Relaxed structures: Pca21 ZrO2(110) on P21/c As2Se3(010)

3 cells of ZrO2(110) on 2 of As2Se3(010), with [1-11] along [100]; the film is strained by −2.9% and −3.5% in the plane and +2.7% along its normal. The learned potential PET-MAD placed the film on the substrate, for up to three pairs of terminations. DFT then relaxed up to 6 Å on each side of the interface, with the rest of the substrate held and the rest of the film rigid, and the same atoms of each slab alone.

The strained slab of Pca21 ZrO2(110) alone (120 O and 60 Zr atoms), relaxed in r2SCAN+rVV10:
180
Lattice="8.6126 0 0 -0.1093 12.1222 0 0 0 32" pbc="T T F"
O 7.777 1.402 6.696
O 1.999 5.443 6.695
O 4.834 9.485 6.696
Zr 6.499 2.759 7.538
Zr 0.722 6.8 7.539
Zr 3.556 10.841 7.539
O 2.75 0.724 7.599
O 5.584 4.764 7.6
O 8.419 8.805 7.6
Zr 0.708 0.594 7.682
O 4.264 2.718 7.666
Zr 3.542 4.635 7.682
O 7.098 6.759 7.667
Zr 6.377 8.675 7.682
O 1.32 10.799 7.668
O 8.133 3.874 7.86
O 2.356 7.915 7.86
O 5.189 11.957 7.861
O 1.113 1.86 9.233
O 3.947 5.901 9.233
O 6.782 9.942 9.233
Zr 3.27 1.874 9.313
O 6.577 1.944 9.309
O 2.485 3.903 9.314
Zr 6.104 5.914 9.313
O 0.798 5.984 9.309
O 5.319 7.943 9.314
Zr 0.326 9.955 9.314
O 3.633 10.025 9.309
O 8.153 11.984 9.314
Zr 0.394 3.853 9.632
Zr 3.229 7.894 9.632
Zr 6.063 11.935 9.632
O 4.294 0.446 10.281
O 7.129 4.487 10.281
O 1.35 8.527 10.281
O 4.563 3.25 10.479
O 7.397 7.291 10.479
O 1.619 11.332 10.48
Zr 0.53 0.769 11.165
Zr 3.364 4.81 11.165
Zr 6.198 8.85 11.165
Zr 6.32 2.775 11.319
Zr 0.542 6.815 11.319
Zr 3.376 10.856 11.319
O 8.489 2.745 11.434
O 2.711 6.786 11.434
O 5.545 10.827 11.434
O 6.979 0.778 11.509
O 2.377 1.765 11.479
O 1.201 4.818 11.509
O 5.212 5.805 11.479
O 4.036 8.859 11.509
O 8.046 9.846 11.479
O 6.752 3.946 12.993
O 3.444 4.007 13.016
O 0.974 7.987 12.993
O 6.279 8.048 13.016
O 3.808 12.028 12.993
O 0.5 12.089 13.016
O 5.258 2.013 13.085
O 8.092 6.054 13.085
O 2.314 10.094 13.085
Zr 0.221 4.017 13.205
Zr 3.055 8.058 13.205
Zr 5.89 12.099 13.205
Zr 3.186 1.919 13.345
Zr 6.021 5.96 13.345
Zr 0.242 10.001 13.345
O 1.27 2.477 13.94
O 4.105 6.518 13.94
O 6.939 10.559 13.94
O 7.293 1.277 14.306
O 1.515 5.318 14.306
O 4.35 9.359 14.306
Zr 6.111 2.883 14.902
Zr 0.332 6.924 14.902
Zr 3.167 10.965 14.902
Zr 0.487 0.82 15.044
Zr 3.322 4.86 15.044
Zr 6.156 8.901 15.044
O 2.657 0.823 15.163
O 7.988 3.842 15.231
O 5.492 4.863 15.163
O 2.21 7.883 15.231
O 8.326 8.904 15.163
O 5.045 11.924 15.231
O 3.97 2.884 15.257
O 6.804 6.925 15.257
O 1.026 10.966 15.257
O 0.912 2.007 16.744
O 3.747 6.048 16.744
O 6.581 10.089 16.744
O 8.031 0.074 16.836
O 6.217 2.068 16.767
O 2.252 4.114 16.836
O 0.439 6.109 16.767
O 5.087 8.155 16.836
O 3.273 10.149 16.767
Zr 2.994 2.078 16.956
Zr 5.829 6.119 16.956
Zr 0.05 10.159 16.956
Zr 0.181 4.021 17.096
Zr 3.015 8.062 17.096
Zr 5.85 12.102 17.096
O 4.043 0.538 17.691
O 6.878 4.579 17.691
O 1.1 8.619 17.691
O 4.288 3.379 18.057
O 7.123 7.42 18.057
O 1.345 11.46 18.057
Zr 0.271 0.944 18.653
Zr 3.105 4.985 18.653
Zr 5.94 9.025 18.653
Zr 6.095 2.921 18.795
Zr 0.316 6.962 18.795
Zr 3.151 11.002 18.795
O 8.264 2.924 18.914
O 2.486 6.965 18.914
O 5.321 11.006 18.914
O 6.742 0.945 19.008
O 2.149 1.903 18.983
O 0.964 4.986 19.008
O 4.983 5.944 18.983
O 3.799 9.026 19.008
O 7.817 9.984 18.983
O 0.393 0.126 20.52
O 3.686 0.072 20.491
O 6.52 4.113 20.491
O 3.228 4.167 20.52
O 0.742 8.154 20.491
O 6.062 8.207 20.52
O 5.023 2.164 20.567
O 7.857 6.205 20.567
O 2.079 10.246 20.567
Zr 5.786 0.134 20.673
Zr 0.008 4.175 20.673
Zr 2.843 8.216 20.673
Zr 2.935 2.106 20.828
Zr 5.77 6.146 20.828
Zr -0.008 10.187 20.828
O 1.045 2.675 21.501
O 3.879 6.716 21.501
O 6.714 10.757 21.501
O 7.116 1.467 21.739
O 1.338 5.508 21.739
O 4.173 9.548 21.739
Zr 5.886 3.026 22.364
Zr 0.107 7.066 22.364
Zr 2.942 11.107 22.364
O 4.919 0.085 22.69
Zr 0.208 1.006 22.69
O 2.384 0.967 22.673
O 7.753 4.125 22.69
Zr 3.043 5.047 22.69
O 5.218 5.008 22.673
O 1.975 8.166 22.69
O 8.052 9.049 22.673
Zr 5.877 9.088 22.69
O 3.767 3.024 22.766
O 6.601 7.064 22.766
O 0.823 11.105 22.766
O 6.179 2.228 24.154
O 0.401 6.269 24.154
O 3.235 10.309 24.154
O 0.661 2.225 24.336
Zr 2.704 2.202 24.306
Zr 5.539 6.243 24.306
O 3.495 6.266 24.336
O 6.329 10.307 24.336
Zr 8.373 10.284 24.306
O 7.909 0.125 24.407
O 2.131 4.165 24.407
O 4.965 8.206 24.407
Zr 5.716 0.312 24.451
Zr 8.55 4.353 24.451
Zr 2.772 8.393 24.451
O 3.987 1.038 25.299
O 6.822 5.079 25.299
O 1.044 9.119 25.299

The interface (40 As, 120 O, 60 Se and 60 Zr atoms), relaxed in r2SCAN+rVV10:
280
Lattice="8.6126 0 0 -0.1093 12.1222 0 0 0 56" pbc="T T F"
Se 2.314 10.37 6.768
Se 6.62 10.37 6.768
Se 2.379 4.961 6.924
Se 6.686 4.961 6.924
As 3.853 12.05 7.617
As 8.16 12.05 7.617
As 3.94 3.297 7.76
As 8.246 3.297 7.76
Se 0.331 7.639 7.817
Se 4.638 7.639 7.817
Se 2.532 1.573 8.756
Se 6.838 1.573 8.756
As 1.745 9.346 8.851
As 6.052 9.346 8.851
As 1.745 6.024 8.97
As 6.051 6.024 8.97
Se 0.171 11.004 9.675
Se 4.478 11.004 9.675
Se 0.216 4.325 9.852
Se 4.523 4.325 9.852
Se 4.123 7.921 11.752
Se 8.43 7.921 11.752
Se 4.177 1.185 12.037
Se 8.484 1.185 12.037
As 2.615 6.195 12.6
As 6.922 6.195 12.6
As 2.608 2.859 12.818
As 6.914 2.859 12.818
Se 1.806 10.65 12.864
Se 6.112 10.65 12.864
Se 4.013 4.589 13.825
Se 8.32 4.589 13.825
As 0.4 8.92 13.871
As 4.707 8.92 13.871
As 0.517 0.134 14.089
As 4.823 0.134 14.089
Se 1.97 7.246 14.652
Se 6.276 7.246 14.652
Se 2.025 1.86 14.937
Se 6.331 1.86 14.937
Se 2.172 10.262 16.743
Se 6.478 10.262 16.743
Se 2.227 4.877 17.028
Se 6.534 4.877 17.028
As 3.68 11.988 17.591
As 7.987 11.988 17.591
As 3.797 3.203 17.809
As 8.103 3.203 17.809
Se 0.184 7.533 17.855
Se 4.49 7.533 17.855
Se 2.392 1.472 18.816
Se 6.698 1.472 18.816
As 1.589 9.264 18.862
As 5.895 9.264 18.862
As 1.582 5.927 19.08
As 5.888 5.927 19.08
Se 0.02 10.938 19.643
Se 4.326 10.938 19.643
Se 0.074 4.201 19.928
Se 4.38 4.201 19.928
Se 4.123 7.921 21.734
Se 8.43 7.921 21.734
Se 4.177 1.185 22.019
Se 8.484 1.185 22.019
As 2.615 6.195 22.582
As 6.922 6.195 22.582
As 2.608 2.859 22.8
As 6.914 2.859 22.8
Se 1.806 10.65 22.846
Se 6.112 10.65 22.846
Se 4.013 4.589 23.807
Se 8.32 4.589 23.807
As 0.4 8.92 23.853
As 4.707 8.92 23.853
As 0.517 0.134 24.071
As 4.823 0.134 24.071
Se 1.97 7.246 24.634
Se 6.276 7.246 24.634
Se 2.025 1.86 24.919
Se 6.331 1.86 24.919
Se 6.633 4.927 26.916
Se 2.336 10.261 26.879
Se 2.458 4.999 27.028
Se 6.624 10.224 26.981
As 8.156 3.163 27.503
As 3.818 12.038 27.668
As 8.142 11.968 27.708
As 3.959 3.285 27.773
Se 0.295 7.612 27.992
Se 4.696 7.553 28.149
Se 6.855 1.513 28.772
Se 2.516 1.583 28.825
As 1.777 9.288 29.028
As 1.693 5.921 29.113
As 6.235 5.866 29.092
As 6.021 9.331 29.139
Se 0.272 4.033 29.615
Se 4.309 10.955 29.745
Se 0.378 11.106 29.83
Se 4.778 4.072 29.911
O 8.559 1.949 32.015
O 7.806 5.893 32.049
O 2.664 6.037 32.015
O 1.901 9.945 32.016
O 5.638 10.007 31.993
O 4.946 1.886 32.072
O 4.044 8.083 32.145
O 1.232 4.034 32.241
O 6.912 12.119 32.208
Zr 1.91 2.063 32.359
Zr 4.638 6.09 32.371
Zr 7.617 10.147 32.355
Zr 4.9 12.088 32.435
Zr 7.809 3.973 32.454
Zr 2.017 8.021 32.487
O 8.523 8.328 32.547
O 2.882 0.27 32.571
O 5.724 4.368 32.662
O 3.18 3.273 33.434
O 5.967 7.247 33.415
O 0.224 11.314 33.489
Zr 4.907 8.976 33.829
Zr 7.845 0.907 33.863
Zr 5.05 2.832 33.949
Zr 2.023 4.942 33.895
Zr 7.855 6.871 33.912
Zr 2.122 10.935 33.921
O 4.283 10.96 34.147
O 1.184 1.723 34.23
O 7.216 2.877 34.188
O 3.94 5.808 34.239
O 1.406 6.934 34.199
O 2.754 8.961 34.241
O 6.835 9.779 34.225
O 5.709 0.868 34.274
O 8.512 4.914 34.274
O 5.466 4.06 35.716
O 8.306 8.088 35.721
O 2.543 12.12 35.709
O 7.931 0.066 35.772
O 3.997 2.103 35.848
O 2.145 4.095 35.775
O 4.979 8.149 35.753
O 6.826 6.149 35.855
O 1.058 10.185 35.855
Zr 4.72 0.065 35.975
Zr 7.538 4.113 35.985
Zr 1.76 8.157 35.983
Zr 1.943 2.011 36.127
Zr 4.775 6.07 36.122
Zr 7.614 10.097 36.114
O 0.008 2.566 36.674
O 2.837 6.607 36.681
O 5.677 10.644 36.673
O 6.029 1.371 37.046
O 0.251 5.412 37.046
O 3.086 9.453 37.046
Zr 4.846 2.977 37.642
Zr 7.681 7.018 37.642
Zr 1.903 11.059 37.642
Zr 7.835 0.913 37.784
Zr 2.057 4.954 37.784
Zr 4.892 8.995 37.784
O 1.393 0.917 37.903
O 4.227 4.957 37.903
O 7.062 8.998 37.903
O 2.705 2.978 37.997
O 6.724 3.936 37.971
O 5.54 7.019 37.997
O 0.946 7.977 37.971
O 8.374 11.06 37.997
O 3.78 12.017 37.971
O 8.261 2.101 39.484
O 4.953 2.162 39.507
O 2.482 6.142 39.484
O 7.787 6.203 39.507
O 2.009 10.243 39.507
O 5.317 10.183 39.484
O 6.766 0.168 39.576
O 0.988 4.208 39.576
O 3.823 8.249 39.576
Zr 1.73 2.172 39.696
Zr 4.564 6.213 39.696
Zr 7.399 10.253 39.696
Zr 4.695 0.074 39.836
Zr 7.529 4.115 39.836
Zr 1.751 8.156 39.836
O 2.779 0.632 40.431
O 5.614 4.673 40.431
O 8.448 8.713 40.431
O 3.024 3.473 40.797
O 5.859 7.514 40.797
O 0.08 11.554 40.797
Zr 7.619 1.038 41.393
Zr 1.841 5.079 41.393
Zr 4.676 9.12 41.393
Zr 4.83 3.015 41.535
Zr 7.665 7.056 41.535
Zr 1.887 11.097 41.535
O 5.478 1.039 41.748
O 0.884 1.997 41.722
O 7 3.018 41.654
O 8.313 5.08 41.748
O 3.719 6.037 41.722
O 1.222 7.059 41.654
O 2.535 9.12 41.748
O 6.553 10.078 41.722
O 4.057 11.1 41.654
O 2.421 0.162 43.235
O 5.255 4.203 43.235
O 8.09 8.244 43.235
O 7.726 0.223 43.258
O 3.761 2.269 43.327
O 1.948 4.263 43.258
O 6.596 6.31 43.327
O 4.782 8.304 43.258
O 0.818 10.351 43.327
Zr 4.503 0.233 43.447
Zr 7.337 4.273 43.447
Zr 1.559 8.314 43.447
Zr 1.69 2.176 43.587
Zr 4.524 6.216 43.587
Zr 7.359 10.257 43.587
O 8.387 2.733 44.182
O 2.609 6.774 44.182
O 5.443 10.815 44.182
O 5.787 1.529 44.551
O 0.008 5.57 44.551
O 2.843 9.611 44.551
Zr 4.612 3.171 45.089
Zr 7.446 7.212 45.089
Zr 1.668 11.252 45.089
Zr 7.612 1.044 45.237
Zr 1.834 5.085 45.237
Zr 4.668 9.126 45.237
O 1.153 1.086 45.378
O 3.988 5.127 45.378
O 6.822 9.168 45.378
O 3.671 0.017 45.461
O 2.494 3.128 45.52
O 6.505 4.058 45.461
O 5.328 7.168 45.52
O 0.727 8.099 45.461
O 8.163 11.209 45.52
O 6.571 0.302 47.043
O 8.009 2.242 46.964
O 4.621 2.304 46.982
O 0.793 4.343 47.043
O 2.231 6.282 46.964
O 7.455 6.345 46.982
O 3.627 8.383 47.043
O 5.065 10.323 46.964
O 1.677 10.385 46.982
Zr 1.471 2.306 47.328
Zr 4.305 6.346 47.328
Zr 7.14 10.387 47.328
Zr 4.493 0.207 47.367
Zr 7.327 4.248 47.367
Zr 1.549 8.289 47.367
O 2.517 0.675 47.761
O 5.352 4.716 47.761
O 8.186 8.757 47.761
Zr 7.386 1.26 48.747
O 2.655 3.422 48.685
Zr 1.608 5.301 48.747
O 5.489 7.463 48.685
Zr 4.442 9.342 48.747
O 8.324 11.503 48.685
Zr 4.674 3.093 48.808
Zr 7.509 7.133 48.808
Zr 1.731 11.174 48.808
O 6.745 3.179 49.048
O 0.967 7.22 49.048
O 3.801 11.261 49.048
O 5.264 1.231 49.235
O 0.599 1.849 49.171
O 8.098 5.272 49.235
O 3.434 5.89 49.171
O 2.32 9.313 49.235
O 6.268 9.931 49.171

The strained slab of Pca21 ZrO2(110) alone (120 O and 60 Zr atoms), relaxed in r2SCAN+rVV10:
180
Lattice="8.6126 0 0 -0.1093 12.1222 0 0 0 30.72" pbc="T T F"
O 8.539 1.961 6.739
O 2.761 6.002 6.739
O 5.595 10.043 6.739
O 4.885 1.849 6.802
O 7.72 5.89 6.803
O 1.942 9.931 6.802
O 1.231 4.038 6.934
O 4.065 8.078 6.934
O 6.9 12.119 6.934
Zr 1.881 2.053 7.151
Zr 7.821 3.98 7.213
Zr 4.715 6.094 7.151
Zr 2.043 8.021 7.213
Zr 7.549 10.135 7.151
Zr 4.877 12.062 7.213
O 2.855 0.257 7.299
O 5.69 4.298 7.299
O 8.524 8.339 7.299
O 3.149 3.238 8.224
O 5.983 7.278 8.224
O 0.205 11.319 8.224
Zr 7.822 0.901 8.602
Zr 2.044 4.942 8.602
Zr 4.879 8.982 8.602
Zr 5.044 2.83 8.657
Zr 7.878 6.871 8.657
Zr 2.1 10.912 8.657
O 7.201 2.883 8.923
O 1.423 6.924 8.923
O 4.258 10.964 8.922
O 5.694 0.864 9.007
O 1.142 1.729 8.988
O 8.528 4.905 9.007
O 3.977 5.77 8.988
O 2.75 8.946 9.007
O 6.811 9.811 8.988
O 2.637 0.013 10.458
O 7.917 0.067 10.516
O 2.139 4.107 10.516
O 5.471 4.054 10.458
O 4.973 8.148 10.516
O 8.306 8.095 10.458
O 3.998 2.106 10.604
O 6.833 6.147 10.604
O 1.055 10.188 10.604
Zr 4.704 0.072 10.732
Zr 7.538 4.113 10.732
Zr 1.76 8.154 10.732
Zr 1.946 2.024 10.878
Zr 4.781 6.065 10.878
Zr 7.615 10.105 10.878
O 0.004 2.567 11.424
O 2.839 6.608 11.424
O 5.673 10.649 11.424
O 6.028 1.375 11.793
O 0.25 5.415 11.793
O 3.084 9.456 11.793
Zr 4.845 2.981 12.389
Zr 7.679 7.021 12.389
Zr 1.901 11.062 12.389
Zr 7.834 0.917 12.532
Zr 2.056 4.957 12.532
Zr 4.89 8.998 12.532
O 1.391 0.92 12.651
O 2.704 2.981 12.744
O 6.723 3.939 12.719
O 4.226 4.96 12.651
O 5.538 7.022 12.744
O 0.944 7.98 12.719
O 7.06 9.001 12.651
O 8.373 11.063 12.744
O 3.779 12.021 12.719
O 8.259 2.104 14.231
O 2.481 6.145 14.231
O 5.315 10.186 14.231
O 6.765 0.171 14.323
O 4.951 2.165 14.255
O 0.987 4.212 14.323
O 7.786 6.206 14.255
O 3.821 8.252 14.323
O 2.008 10.247 14.255
Zr 1.728 2.175 14.443
Zr 4.563 6.216 14.443
Zr 7.397 10.256 14.443
Zr 4.694 0.077 14.583
Zr 7.528 4.118 14.583
Zr 1.75 8.159 14.583
O 2.778 0.635 15.178
O 5.612 4.676 15.178
O 8.447 8.717 15.178
O 3.023 3.476 15.545
O 5.857 7.517 15.545
O 0.079 11.557 15.545
Zr 7.618 1.041 16.14
Zr 1.84 5.082 16.14
Zr 4.674 9.123 16.14
Zr 4.829 3.018 16.283
Zr 7.663 7.059 16.283
Zr 1.885 11.1 16.283
O 6.999 3.021 16.402
O 1.221 7.062 16.402
O 4.055 11.103 16.402
O 5.477 1.042 16.495
O 0.883 2 16.47
O 8.311 5.083 16.495
O 3.717 6.041 16.47
O 2.533 9.124 16.495
O 6.552 10.081 16.47
O 2.42 0.165 17.982
O 7.724 0.226 18.006
O 5.254 4.206 17.982
O 1.946 4.267 18.006
O 8.088 8.247 17.982
O 4.781 8.307 18.006
O 3.76 2.272 18.075
O 6.594 6.313 18.075
O 0.816 10.354 18.075
Zr 4.501 0.236 18.194
Zr 7.336 4.277 18.194
Zr 1.558 8.317 18.194
Zr 1.688 2.179 18.334
Zr 4.523 6.22 18.334
Zr 7.357 10.26 18.334
O 8.385 2.737 18.93
O 2.607 6.777 18.93
O 5.441 10.818 18.93
O 5.785 1.532 19.299
O 0.007 5.573 19.299
O 2.841 9.614 19.299
Zr 4.61 3.174 19.836
Zr 7.444 7.215 19.836
Zr 1.666 11.256 19.836
Zr 7.61 1.047 19.985
Zr 1.832 5.088 19.985
Zr 4.667 9.129 19.985
O 1.152 1.089 20.126
O 3.986 5.13 20.126
O 6.821 9.171 20.126
O 3.669 0.021 20.209
O 6.504 4.061 20.209
O 0.726 8.102 20.209
O 2.492 3.131 20.267
O 5.327 7.172 20.267
O 8.161 11.212 20.267
O 8.007 2.245 21.711
O 4.619 2.307 21.729
O 2.229 6.286 21.711
O 7.454 6.348 21.729
O 5.064 10.326 21.711
O 1.675 10.388 21.729
O 6.57 0.305 21.791
O 0.791 4.346 21.791
O 3.626 8.386 21.791
Zr 4.492 0.211 22.115
Zr 1.47 2.309 22.075
Zr 7.326 4.251 22.115
Zr 4.304 6.35 22.075
Zr 1.548 8.292 22.115
Zr 7.138 10.39 22.075
O 2.516 0.678 22.508
O 5.35 4.719 22.508
O 8.185 8.76 22.508
O 2.653 3.425 23.433
O 5.488 7.466 23.433
O 8.322 11.506 23.433
Zr 7.384 1.263 23.495
Zr 1.606 5.304 23.495
Zr 4.44 9.345 23.495
Zr 4.673 3.096 23.556
Zr 7.507 7.137 23.556
Zr 1.729 11.177 23.556
O 6.744 3.183 23.796
O 0.965 7.223 23.796
O 3.8 11.264 23.796
O 0.598 1.853 23.919
O 3.432 5.893 23.919
O 6.267 9.934 23.919
O 5.263 1.234 23.982
O 8.097 5.275 23.982
O 2.319 9.316 23.982
